Relaxed structures from a DFT study of the I2 stacking fault on (0001) in a random wurtzite Al0.833B0.167N alloy

They can include metastable forms and reference structures, such as a clean host or a free molecule. Learned potentials proposed many of the starting structures, and made any amorphous part.

The alloy (Al60B12N72), relaxed in r2SCAN:
144
Lattice="9.0563 -5.2287 0 0 10.4573 0 -1.5094 -0.8714 14.6689" pbc="T T T"
Al 1.536 2.616 0.246
Al 2.961 5.387 0.243
Al 7.541 -2.616 0.301
B 4.548 -2.529 0.269
Al 3.055 -0.104 0.266
Al 6.062 -0.011 0.321
Al 4.535 2.619 0.277
Al 0.143 5.301 0.31
Al 5.984 5.279 0.328
Al 0.052 10.343 0.329
Al 7.672 2.658 0.35
N 4.468 -2.593 1.906
N 3.031 -0.016 2.106
N 1.531 2.588 2.138
N 4.525 2.63 2.126
N 7.581 -2.645 2.17
N 0.053 -0.236 2.233
N 6.057 0.045 2.2
N 7.703 2.7 2.24
N 5.99 5.226 2.191
N 0.167 5.321 2.218
N 2.812 5.379 2.168
N 1.34 7.741 2.524
Al 2.929 -1.758 2.712
Al 6.008 -1.756 2.706
Al 4.443 6.152 2.714
Al 7.578 -4.447 2.769
Al 1.541 0.803 2.789
Al 4.481 0.904 2.842
Al 7.627 0.914 2.79
Al 0.055 3.504 2.772
Al 3.023 3.542 2.758
Al 6.035 3.461 2.799
B 1.448 6.168 2.809
B 0.008 8.586 2.839
N 1.529 6.037 4.444
N -0.116 8.692 4.453
N 7.532 -4.425 4.626
N 6.028 -1.745 4.582
N 3.059 -1.497 4.637
N 7.517 0.862 4.642
N 0.08 3.415 4.644
N 3.203 3.404 4.645
N 4.497 6.144 4.605
N 1.681 0.771 4.681
N 5.81 3.347 4.676
N 4.358 0.975 4.769
Al 1.491 7.869 4.961
Al 7.553 -2.654 5.188
Al 4.492 -2.556 5.22
Al 0.047 -0.055 5.159
B 3.012 0.044 5.237
Al 5.956 0.023 5.196
Al 1.663 2.558 5.247
Al 7.447 2.621 5.233
Al 0.015 5.219 5.161
Al 3.018 5.177 5.194
Al 5.979 5.153 5.226
B 4.472 2.68 5.265
N 3.008 -0.011 6.873
N 1.447 7.821 6.896
N 0.037 -0.013 7.013
N 4.502 2.802 6.998
N -0.025 5.26 7.019
N 4.505 -2.686 7.083
N 7.572 -2.671 7.065
N 6.004 -0.012 7.056
N 1.724 2.692 7.127
N 7.356 2.732 7.129
N 2.975 5.048 7.098
N 6.041 5.039 7.122
Al 4.481 0.951 7.512
Al 2.947 -1.77 7.576
Al 6.038 -1.775 7.645
Al 1.536 0.87 7.632
Al 7.499 0.905 7.625
Al 0.06 3.504 7.597
B 3.024 3.526 7.626
B 5.993 3.522 7.628
Al 1.493 6.119 7.613
Al 7.583 -4.445 7.672
Al 4.51 5.979 7.651
Al -0.003 8.723 7.673
N 2.976 3.522 9.281
N 6.014 3.473 9.254
N 4.434 0.831 9.419
N 0.016 3.553 9.441
N 2.835 -1.864 9.52
N 6.054 -1.791 9.511
N 1.348 0.781 9.543
N 7.553 0.884 9.49
N 4.537 6.069 9.504
N 1.474 6.338 9.483
N 7.746 -4.492 9.575
N 0.154 8.792 9.596
Al 4.482 2.631 9.938
Al 6.016 0.003 10.041
Al 1.47 2.617 10.031
Al 7.564 2.664 9.981
Al 6.076 5.191 10.038
Al 2.948 5.289 10.039
Al 4.491 -2.634 10.062
Al 7.642 -2.63 10.096
Al 2.923 -0.077 10.076
B 0.06 -0.04 10.101
Al 0.04 5.282 10.107
B 1.522 7.814 10.081
N 0.025 -0.034 11.721
N 4.438 2.674 11.842
N 1.51 7.63 11.752
N 4.592 -2.589 11.923
N 3.01 -0.04 11.938
N 6.083 0.039 11.92
N 7.501 2.627 11.851
N 1.353 2.714 11.94
N 2.826 5.346 11.95
N 6.001 5.267 11.919
N 7.773 -2.484 11.986
N 0.187 5.181 12.004
Al 0.034 8.655 12.322
Al 1.48 0.891 12.441
B 1.503 6.085 12.408
Al 7.598 -4.342 12.452
Al 3.002 -1.842 12.488
Al 6.134 -1.71 12.525
Al 4.534 0.895 12.49
Al 7.647 0.875 12.467
B 0.073 3.5 12.534
Al 5.996 3.502 12.499
Al 2.908 3.558 12.514
Al 4.444 6.139 12.531
N 0.048 3.502 14.159
N 1.461 6.298 14.198
N 7.565 -4.43 14.349
N 1.521 0.8 14.309
N 0.05 8.505 14.284
N 3.061 -1.925 14.391
N 6.128 -1.695 14.413
N 4.606 0.89 14.377
N 2.966 3.537 14.379
N 6.009 3.518 14.369
N -1.225 6.245 14.372
N 4.336 6.219 14.431
B 0.111 7.005 14.462

The alloy (Al60B12N72), relaxed in r2SCAN:
144
Lattice="9.0563 -5.2287 0 0 10.4573 0 0 1.7429 14.6599" pbc="T T T"
Al 3.029 5.232 0.197
Al 7.493 -2.568 0.309
Al 4.462 -2.502 0.297
Al 0.125 0.048 0.319
B 6.055 0.091 0.324
Al 1.541 2.544 0.311
Al 4.553 2.508 0.295
Al 7.572 2.599 0.343
Al -0.001 5.231 0.27
Al 6.046 5.223 0.296
Al 1.638 7.923 0.279
N 5.996 0.025 1.942
N 4.545 2.595 2.129
N 0.049 5.195 2.145
N 3.034 5.198 2.102
N 6.039 5.236 2.141
N 7.502 -2.622 2.178
N 1.555 2.407 2.216
N 7.577 2.658 2.214
N 1.682 7.94 2.197
N 4.326 7.969 2.199
N 0.162 10.548 2.218
N 2.849 -0.102 2.462
Al 5.961 -1.698 2.722
Al 4.441 0.852 2.722
Al 7.538 0.856 2.712
B 1.52 0.739 2.814
Al 0.027 3.401 2.762
Al 3.049 3.421 2.782
Al 1.57 6.122 2.754
Al 4.53 6.136 2.763
Al 7.55 6.075 2.796
Al 0.09 8.764 2.782
B 2.958 8.781 2.797
Al 5.997 3.511 2.855
N 1.406 0.848 4.431
N 3.037 8.67 4.435
N 9.041 -1.807 4.621
N 6.011 -1.702 4.61
N 7.547 0.869 4.585
N 4.563 1.109 4.641
N 9.034 3.482 4.634
N 1.595 6.035 4.629
N 4.711 6.016 4.648
N 3.191 3.39 4.676
N 7.325 5.964 4.674
N 5.872 3.584 4.776
Al 2.999 0.029 4.991
Al 1.556 2.56 5.147
Al 7.492 -2.69 5.23
Al 6.007 0.058 5.219
Al 7.477 2.639 5.195
B 4.522 2.658 5.237
Al 0.015 5.192 5.188
Al 3.171 5.175 5.248
Al 8.964 5.239 5.227
Al 1.529 7.838 5.158
Al 4.525 7.793 5.19
B 5.984 5.297 5.271
N 2.953 -0.023 6.907
N 4.515 2.602 6.868
N 1.544 2.599 7.002
N 6.011 5.418 6.992
N 1.487 7.876 7.017
N 7.555 -2.803 7.126
N 6.014 -0.071 7.081
N 7.522 2.604 7.054
N 0.03 5.178 7.063
N 3.231 5.31 7.126
N 8.87 5.348 7.123
N 4.483 7.663 7.099
Al 5.993 3.567 7.498
Al 6.02 -1.864 7.649
Al 4.457 0.845 7.577
Al 7.547 0.841 7.644
Al 3.041 3.487 7.62
Al 9.014 3.524 7.631
Al 1.57 6.123 7.606
B 4.537 6.137 7.624
B 7.516 6.135 7.63
Al 3 8.732 7.627
Al 1.504 0.884 7.683
Al 0.04 3.405 7.668
N 4.492 6.127 9.285
N 7.539 6.081 9.257
N 5.948 3.446 9.397
N 6.047 -1.774 9.503
N 4.341 0.755 9.516
N 7.551 0.824 9.509
N 2.851 3.403 9.524
N 1.523 6.172 9.451
N 0.012 8.73 9.496
N 2.981 8.951 9.499
N 1.662 0.958 9.599
N 0.198 3.367 9.567
Al 6.008 5.235 9.937
Al 7.593 -2.655 10.022
Al 4.429 2.552 10.044
Al 7.524 2.622 10.033
Al 2.975 5.228 10.03
Al 4.459 7.895 10.035
Al 0.037 10.505 10.01
B 3.036 -0.029 10.101
Al 5.986 -0.019 10.061
B 1.564 2.589 10.095
Al 0.08 5.229 10.102
Al 1.548 7.897 10.135
N 1.524 2.603 11.703
N 3.035 -0.204 11.77
N 5.994 5.256 11.849
N 7.531 -2.594 11.894
N 6.056 0.02 11.929
N 4.507 2.614 11.892
N 7.585 2.656 11.902
N 4.35 7.915 11.931
N 0.009 10.461 11.89
N 2.849 5.313 11.954
N 0.18 5.389 11.999
N 1.684 7.76 12.034
Al 1.583 0.847 12.348
Al 0.039 3.532 12.436
Al 2.976 3.499 12.433
Al 5.971 -1.736 12.496
Al 4.495 0.843 12.477
Al 7.564 0.926 12.535
Al 6.041 3.471 12.5
B 1.556 6.109 12.54
Al 4.451 6.126 12.478
Al 7.551 6.105 12.502
B 3.028 8.634 12.473
Al 0.094 8.703 12.514
N 3.055 8.743 14.116
N 1.519 6.059 14.188
N 9.039 -1.704 14.322
N 1.77 1.01 14.299
N 3.029 3.278 14.348
N 4.55 6.023 14.328
N 5.977 -1.709 14.375
N 7.351 0.998 14.434
N 4.442 1.065 14.405
N 6.077 3.315 14.41
N 7.616 6.104 14.379
N 0.08 8.766 14.397
B 3.087 1.773 14.577

The alloy (Al60B12N72), relaxed in r2SCAN:
144
Lattice="9.0563 -5.2287 0 0 10.4573 0 1.5094 -0.8714 14.6642" pbc="T T T"
Al 9.004 -5.179 0.286
B 7.569 -2.523 0.321
Al 3.038 -0.101 0.334
Al 6.058 -0.117 0.281
Al 4.537 2.583 0.303
Al 7.551 2.609 0.287
Al 1.481 2.65 0.258
Al 0.041 5.212 0.286
Al 3.099 5.328 0.258
Al 1.634 7.894 0.272
Al 5.971 5.345 0.363
N 7.512 -2.593 1.936
N 6.052 -0.027 2.12
N 1.545 2.618 2.137
N 7.549 2.628 2.135
N 3.063 -0.228 2.232
N 9.097 0.045 2.17
N 4.55 2.565 2.182
N 9.02 5.231 2.162
N 3.167 5.336 2.189
N 5.848 5.363 2.247
N 1.674 7.942 2.188
N 4.349 7.738 2.448
Al 7.485 -4.307 2.734
Al 5.948 -1.772 2.712
Al 9.04 -1.741 2.71
Al 1.541 0.805 2.749
Al 4.561 0.787 2.805
Al 7.511 0.895 2.834
Al 3.077 3.52 2.761
Al 6.048 3.521 2.788
Al 9.066 3.467 2.781
Al 1.59 6.163 2.772
B 4.461 6.176 2.801
B 3.024 8.592 2.806
N 4.537 6.061 4.438
N 2.91 8.688 4.434
N 7.529 -4.312 4.619
N 9.052 -1.737 4.584
N 6.067 -1.511 4.637
N 1.498 0.817 4.611
N 3.101 3.429 4.637
N 1.476 6.101 4.626
N 4.701 0.766 4.691
N 6.227 3.402 4.663
N 8.838 3.354 4.666
N 7.379 0.964 4.764
Al 4.503 -2.582 4.997
Al 7.515 -2.551 5.221
Al 3.061 -0.057 5.15
B 6.03 0.042 5.237
Al 8.98 0.03 5.198
Al 1.523 2.584 5.187
Al 4.679 2.559 5.246
Al 3.028 5.23 5.157
Al 6.033 5.184 5.185
Al 9.009 5.155 5.225
Al 1.414 7.853 5.228
B 7.497 2.687 5.274
N 6.028 -0.012 6.874
N 4.463 7.824 6.912
N 3.054 -0.016 7.007
N 7.529 2.8 6.992
N 2.994 5.266 7.017
N 7.526 -2.681 7.084
N 9.031 -0.008 7.056
N 1.544 2.562 7.062
N 4.742 2.693 7.125
N 9.07 5.039 7.119
N 5.993 5.051 7.094
N 1.325 7.959 7.126
Al 7.504 0.949 7.509
Al 5.968 -1.767 7.581
Al 9.064 -1.773 7.64
Al 4.551 0.872 7.627
Al 3.085 3.511 7.603
B 6.043 3.526 7.623
B 9.027 3.519 7.626
Al 7.535 5.977 7.637
Al 1.466 6.137 7.637
Al 4.511 6.119 7.621
Al 3.012 -1.73 7.688
Al 1.551 0.789 7.669
N 6.004 3.516 9.272
N 9.048 3.467 9.251
N 7.457 0.821 9.416
N 3.048 3.563 9.449
N 5.85 -1.863 9.522
N 9.082 -1.797 9.503
N 4.36 0.789 9.54
N 1.521 6.108 9.505
N 7.569 6.066 9.487
N 4.496 6.336 9.493
N 3.172 -1.666 9.61
N 1.714 0.746 9.57
Al 7.513 2.623 9.924
Al 7.512 -2.637 10.038
Al 9.039 -0.01 10.047
Al 4.497 2.62 10.04
Al 9.108 5.187 10.023
Al 5.983 5.283 10.023
Al 1.533 7.885 10.009
Al 5.93 -0.071 10.064
B 3.067 -0.018 10.115
Al 1.616 2.607 10.096
Al 3.069 5.286 10.134
B 4.528 7.815 10.09
N 3.019 -0.009 11.738
N 7.477 2.649 11.821
N 4.517 7.627 11.766
N 9.044 -5.205 11.9
N 7.596 -2.595 11.893
N 5.996 -0.035 11.923
N 9.094 0 11.926
N 5.891 5.328 11.922
N 1.466 7.837 11.878
N 4.385 2.719 11.957
N 1.75 2.768 11.984
N 3.232 5.179 12.045
Al 6.001 -1.831 12.428
B 4.584 6.068 12.421
Al 3.035 8.679 12.373
Al 7.516 -4.326 12.502
Al 9.14 -1.758 12.521
Al 1.529 0.933 12.475
Al 4.479 0.893 12.472
Al 7.537 0.866 12.461
B 3.12 3.535 12.544
Al 5.967 3.539 12.5
Al 9.013 3.491 12.502
Al 1.598 6.081 12.506
N 3.093 3.537 14.197
N 4.754 6.23 14.162
N 6.039 -1.972 14.348
N 2.997 -1.696 14.279
N 7.554 0.796 14.331
N 7.446 -4.174 14.417
N 10.37 -4.236 14.4
N 9.1 -1.926 14.419
N 4.503 0.812 14.362
N 6.062 3.482 14.357
N 8.984 3.526 14.377
N 1.58 6.114 14.379
B 6.085 -3.473 14.536

The alloy (Al60B12N72), relaxed in r2SCAN:
144
Lattice="9.0563 -5.2287 0 0 10.4573 0 0 -1.7429 14.6142" pbc="T T T"
Al 9.038 -1.74 0.214
B 3.024 8.657 0.238
Al 7.55 -4.322 0.294
Al 1.561 0.818 0.307
Al 4.509 0.791 0.293
Al 7.487 0.81 0.327
Al 6.053 3.496 0.305
Al 3.022 3.555 0.301
Al 1.58 6.154 0.254
Al 4.479 6.215 0.311
Al 0.105 8.663 0.313
B 5.975 -1.784 0.358
N 2.857 -1.865 1.994
N 5.986 -1.752 1.986
N 0.05 3.51 2.099
N 7.551 -4.383 2.16
N 7.542 0.82 2.192
N 1.525 0.858 2.18
N 4.49 0.877 2.156
N 6.082 3.489 2.163
N 3.037 3.71 2.213
N 4.367 6.047 2.22
N 1.689 6.173 2.198
N 0.171 8.549 2.208
Al 4.449 -2.591 2.692
Al 7.548 -2.587 2.684
Al 3.018 -0.098 2.736
Al 0.091 5.27 2.734
B 1.556 7.789 2.67
Al 0.022 -0.08 2.759
Al 5.987 -0.007 2.815
Al 1.563 2.646 2.753
Al 4.552 2.642 2.778
Al 7.563 2.558 2.795
Al 5.993 5.237 2.773
B 3.051 5.293 2.751
N 1.497 7.828 4.343
N 3.065 5.237 4.394
N 9.047 -5.296 4.625
N 7.563 -2.577 4.571
N 4.55 -2.373 4.602
N 3.192 -0.11 4.648
N 1.609 2.561 4.635
N 0.001 5.238 4.604
N 4.722 2.534 4.663
N 7.351 2.488 4.682
N 6.031 5.257 4.654
N 5.878 0.068 4.752
Al 1.571 -0.927 5.148
Al 1.551 4.371 5.144
Al 3.025 7.015 5.057
Al 6.022 -3.414 5.197
B 4.526 -0.822 5.212
Al 7.495 -0.82 5.205
Al 0.022 1.716 5.192
Al 3.181 1.676 5.246
Al 9.009 1.766 5.195
Al 4.533 4.314 5.204
B 6.002 1.833 5.277
Al 7.508 4.278 5.262
N 4.518 -0.88 6.855
N 2.961 6.954 6.928
N 1.552 -0.886 7.003
N 6.028 1.934 6.989
N 1.498 4.4 7.005
N 6.015 -3.543 7.065
N 7.53 -0.868 7.059
N 0.033 1.693 7.062
N 3.235 1.82 7.127
N 8.893 1.871 7.104
N 4.479 4.183 7.1
N 7.564 4.172 7.143
Al 5.992 0.083 7.502
Al 4.468 -2.626 7.588
Al 7.552 -2.638 7.636
Al 3.051 -0.001 7.634
Al 9.023 0.049 7.628
Al 1.574 2.643 7.599
B 4.528 2.662 7.631
B 7.524 2.652 7.628
Al 6.022 5.116 7.64
Al 3.005 5.246 7.64
Al 0.048 -0.077 7.68
Al 1.506 7.863 7.697
N 7.541 2.591 9.252
N 4.486 2.655 9.279
N 5.928 -0.043 9.407
N 1.521 2.691 9.446
N 4.333 -2.731 9.51
N 7.552 -2.665 9.496
N 2.854 -0.085 9.539
N 0.005 5.243 9.494
N 6.044 5.198 9.489
N 2.979 5.464 9.501
N 0.2 -0.123 9.58
N 1.661 7.925 9.603
Al 5.996 1.757 9.925
Al 5.98 -3.505 10.044
Al 7.512 -0.872 10.027
Al 2.975 1.751 10.033
Al 7.585 4.319 10.022
Al 0.033 7.016 10.015
Al 4.416 -0.951 10.086
B 1.572 -0.912 10.114
Al 0.081 1.744 10.103
Al 1.545 4.415 10.136
Al 4.463 4.424 10.054
B 3.027 6.941 10.102
N 1.538 -0.909 11.721
N 5.961 1.8 11.825
N 3.017 6.759 11.756
N 6.038 -3.467 11.885
N 4.477 -0.918 11.947
N 7.542 -0.857 11.896
N 9.044 1.731 11.886
N 2.857 1.864 11.942
N 7.52 4.385 11.902
N 0.184 1.9 11.999
N 1.679 4.305 12.031
N 4.353 4.487 11.962
Al 0.06 0.024 12.416
Al 1.575 7.777 12.393
Al 4.477 -2.723 12.532
Al 7.539 -2.607 12.515
Al 2.968 0.046 12.464
Al 6.004 0.015 12.463
Al 7.534 2.615 12.484
B 1.572 2.675 12.538
Al 4.436 2.699 12.491
Al 0.046 5.188 12.492
B 3.022 5.247 12.465
Al 5.987 5.282 12.53
N 1.522 2.659 14.15
N 3.02 5.43 14.166
N 0.052 -0.041 14.283
N 3.024 0.029 14.335
N 6.006 -0.006 14.323
N 7.606 2.611 14.346
N 4.553 2.701 14.337
N 1.737 7.739 14.313
N 6.025 -5.044 14.429
N 7.322 -2.732 14.394
N 9.032 -0.061 14.35
N 4.48 -2.816 14.453

The alloy (Al60B12N72), relaxed in r2SCAN:
144
Lattice="9.0563 -5.2287 0 0 10.4573 0 1.5094 0.8714 14.6133" pbc="T T T"
Al 9.032 -1.757 0.224
Al 1.562 6.149 0.169
Al 7.562 -4.314 0.287
B 3.131 -1.762 0.268
Al 1.593 0.772 0.339
Al 4.476 0.76 0.326
Al 7.479 0.839 0.335
Al 3.011 3.504 0.267
Al 6.02 3.509 0.324
Al 4.523 6.276 0.308
Al 0.06 8.687 0.294
B 5.955 -1.789 0.352
N 5.884 -1.808 2.037
N 3.186 8.737 2.044
N 9.077 -1.763 2.106
N 1.563 6.104 2.07
N 7.597 6.107 2.147
N 1.667 0.7 2.228
N 4.336 0.76 2.22
N 7.496 0.867 2.203
N 9.061 3.442 2.164
N 3.032 3.489 2.155
N 6.001 3.505 2.184
N 4.549 6.331 2.201
B 4.545 7.904 2.629
Al 7.499 -2.59 2.704
B 3.038 -0.033 2.717
Al 9.085 0.011 2.718
Al 1.533 2.541 2.741
Al 3.078 5.267 2.741
Al 1.613 7.876 2.682
Al 5.953 -0.026 2.761
Al 4.521 2.557 2.794
Al 9.064 5.17 2.798
Al 6.062 5.279 2.78
Al 7.506 2.635 2.862
N 4.577 7.879 4.333
N 2.967 -0.051 4.365
N 7.536 -2.573 4.602
N 9.094 0.019 4.599
N 1.503 2.546 4.611
N 3.128 5.179 4.626
N 1.508 7.842 4.568
N 6.047 0.212 4.66
N 4.695 2.513 4.688
N 8.847 5.098 4.681
N 6.227 5.159 4.664
N 7.392 2.705 4.787
Al 4.514 -0.837 5.072
Al 3.067 6.996 5.116
Al 9.009 -3.561 5.242
Al 7.539 -0.807 5.207
Al 3.069 1.671 5.152
B 6.027 1.791 5.244
Al 9.013 1.785 5.205
Al 1.551 4.324 5.2
Al 6.038 6.948 5.175
Al 1.437 9.588 5.197
Al 4.692 4.304 5.259
B 7.504 4.442 5.282
N 4.461 -0.897 6.937
N 6.028 1.733 6.869
N 3.057 1.719 7.005
N 7.532 4.554 6.997
N 3.007 7.017 6.989
N 9.07 -3.671 7.13
N 7.532 -0.937 7.072
N 9.045 1.745 7.06
N 1.556 4.303 7.068
N 4.746 4.439 7.135
N 5.989 6.804 7.084
N 1.335 9.705 7.105
Al 7.506 2.699 7.5
Al 7.531 -2.732 7.641
Al 5.977 -0.021 7.582
Al 9.07 -0.027 7.632
Al 4.554 2.614 7.633
Al 3.087 5.263 7.603
B 6.043 5.278 7.628
B 9.024 5.264 7.625
Al 1.479 7.888 7.636
Al 4.513 7.855 7.641
Al 3.008 0.012 7.698
Al 1.556 2.532 7.679
N 9.05 5.207 9.254
N 5.997 5.275 9.279
N 7.442 2.575 9.404
N 7.556 -2.648 9.488
N 5.845 -0.119 9.505
N 9.068 -0.048 9.491
N 4.363 2.529 9.538
N 3.031 5.309 9.452
N 1.516 7.858 9.504
N 4.49 8.075 9.503
N 3.173 0.078 9.601
N 1.712 2.489 9.577
Al 7.503 4.373 9.929
Al 9.1 -3.523 10.021
Al 7.497 -0.888 10.032
Al 9.018 1.741 10.032
Al 4.488 4.366 10.033
Al 1.544 9.636 10.019
B 4.537 -0.901 10.097
B 3.082 1.695 10.112
Al 5.931 1.664 10.073
Al 1.59 4.355 10.102
Al 3.057 7.031 10.148
Al 5.974 7.039 10.056
N 3.049 1.694 11.717
N 4.533 -1.081 11.756
N 7.457 4.415 11.834
N 9.04 -3.455 11.897
N 7.562 -0.847 11.87
N 5.993 1.697 11.929
N 9.039 1.76 11.904
N 4.366 4.474 11.946
N 1.497 9.587 11.891
N 1.69 4.507 12.002
N 3.187 6.928 12.046
N 5.868 7.108 11.963
Al 3.094 -0.073 12.416
Al 1.582 2.628 12.426
Al 4.481 2.644 12.448
Al 7.511 -2.553 12.511
Al 6.003 -0.102 12.506
Al 9.049 0.01 12.532
Al 7.499 2.631 12.482
Al 9.03 5.235 12.477
B 3.072 5.266 12.539
Al 5.936 5.325 12.507
Al 1.543 7.814 12.477
B 4.548 7.877 12.47
N 3.02 5.249 14.136
N 4.555 8.059 14.184
N 3.268 -0.127 14.346
N 1.594 2.551 14.301
N 4.533 2.604 14.308
N 10.519 2.575 14.326
N 9.073 5.238 14.33
N 7.572 -2.408 14.394
N 6.033 -0.201 14.415
N 8.829 -0.106 14.428
N 7.476 2.609 14.358
N 6.034 5.344 14.365

The alloy (Al60B12N72), relaxed in r2SCAN:
144
Lattice="9.0563 -5.2287 0 0 10.4573 0 -1.5094 0.8714 14.6175" pbc="T T T"
Al -0.024 3.487 0.228
Al 1.56 6.194 0.223
B 3.04 8.669 0.222
Al 7.581 -4.357 0.338
B 6.015 -1.797 0.349
Al 1.518 0.79 0.335
Al 4.493 0.78 0.304
Al 7.5 0.841 0.305
Al 2.997 3.505 0.259
Al 6.022 3.478 0.327
Al 4.527 6.218 0.253
Al 0.102 8.717 0.345
N 6.04 -1.77 1.964
N 2.874 8.624 2.02
N 0.036 3.501 2.124
N 2.974 3.503 2.135
N 4.564 6.109 2.116
N 1.325 0.754 2.226
N 4.47 0.85 2.179
N 7.574 0.889 2.168
N 6.028 3.441 2.194
N 7.705 5.945 2.232
N 1.553 6.316 2.162
N 0.167 8.792 2.247
Al 7.57 -2.665 2.697
Al 6.042 -0.016 2.712
Al 0.07 5.274 2.736
B 1.559 7.899 2.674
Al 4.486 7.866 2.664
Al 2.938 -0.048 2.75
Al 1.506 2.556 2.781
Al 4.47 2.62 2.848
Al 7.622 2.656 2.764
Al 6.038 5.185 2.789
Al 3.05 5.268 2.761
B 0.027 10.409 2.771
N 1.586 7.864 4.351
N -0.053 10.43 4.403
N 7.541 -2.658 4.576
N 4.535 -2.572 4.572
N 6.064 0.005 4.592
N 7.541 2.619 4.627
N 0.121 5.185 4.622
N 3.028 0.205 4.653
N 1.681 2.518 4.677
N 5.83 5.108 4.677
N 3.218 5.154 4.651
N 4.366 2.689 4.773
Al 1.497 -0.835 5.081
Al 0.048 1.695 5.148
Al 0.059 6.996 5.129
Al 7.592 -0.892 5.191
Al 4.515 -0.815 5.204
B 3.01 1.79 5.236
Al 5.982 1.775 5.209
Al 7.472 4.375 5.217
Al 3.045 6.941 5.171
Al 6.002 6.909 5.227
Al 1.681 4.307 5.255
B 4.49 4.451 5.279
N 3.007 1.731 6.866
N 1.443 9.561 6.944
N 0.036 1.731 7.001
N 4.515 4.552 6.991
N -0.004 7.015 6.997
N 4.51 -0.942 7.07
N 7.593 -0.921 7.062
N 6.019 1.739 7.063
N 1.731 4.44 7.131
N 7.371 4.482 7.115
N 2.979 6.802 7.08
N 6.056 6.792 7.12
Al 4.484 2.697 7.502
Al 2.959 -0.021 7.585
Al 6.047 -0.031 7.635
Al 1.537 2.616 7.633
Al 7.515 2.657 7.626
Al 0.071 5.261 7.603
B 3.026 5.278 7.625
B 6.01 5.267 7.623
Al 4.517 7.723 7.644
Al 1.502 7.854 7.644
Al 7.592 -2.69 7.679
Al -0.01 0.02 7.697
N 6.029 5.211 9.246
N 2.977 5.275 9.279
N 4.42 2.573 9.408
N 2.827 -0.119 9.509
N 6.046 -0.051 9.496
N 1.344 2.53 9.538
N 7.555 2.629 9.494
N 0.014 5.308 9.45
N 4.538 7.81 9.491
N 1.475 8.073 9.506
N 7.746 -2.736 9.576
N 0.152 0.083 9.6
Al 4.487 4.373 9.923
Al 4.474 -0.89 10.043
Al 6.004 1.743 10.027
Al 1.467 4.364 10.037
Al 7.577 4.406 10.008
Al 6.08 6.932 10.023
Al 7.63 -0.871 10.103
B 0.06 1.701 10.112
Al 2.907 1.662 10.082
Al 0.036 7.032 10.142
Al 2.958 7.037 10.062
B 1.522 9.553 10.101
N 0.022 1.703 11.715
N 4.448 4.413 11.822
N 1.511 9.373 11.755
N 6.02 -3.465 11.896
N 4.536 -0.851 11.884
N 2.966 1.693 11.942
N 6.034 1.763 11.899
N 7.53 4.358 11.877
N 7.732 -0.715 12
N 1.341 4.471 11.953
N 0.167 6.925 12.039
N 2.853 7.102 11.973
Al 7.606 -2.592 12.422
Al 0.065 10.391 12.391
Al 4.504 -2.561 12.524
Al 2.973 -0.109 12.532
Al 6.036 0.012 12.515
Al 1.45 2.641 12.464
Al 4.488 2.629 12.464
Al 7.589 2.597 12.488
Al 6.017 5.227 12.491
B 0.052 5.292 12.542
Al 2.924 5.306 12.49
B 1.52 7.867 12.468
N -0.004 5.285 14.16
N 1.527 8.05 14.168
N 0.232 -0.107 14.309
N -1.464 2.573 14.29
N 1.482 2.594 14.336
N 4.477 2.599 14.326
N 7.515 2.612 14.343
N 3.022 5.295 14.335
N 4.573 -2.434 14.416
N 5.826 -0.1 14.396
N 6.068 5.215 14.354
N 2.978 -0.208 14.452
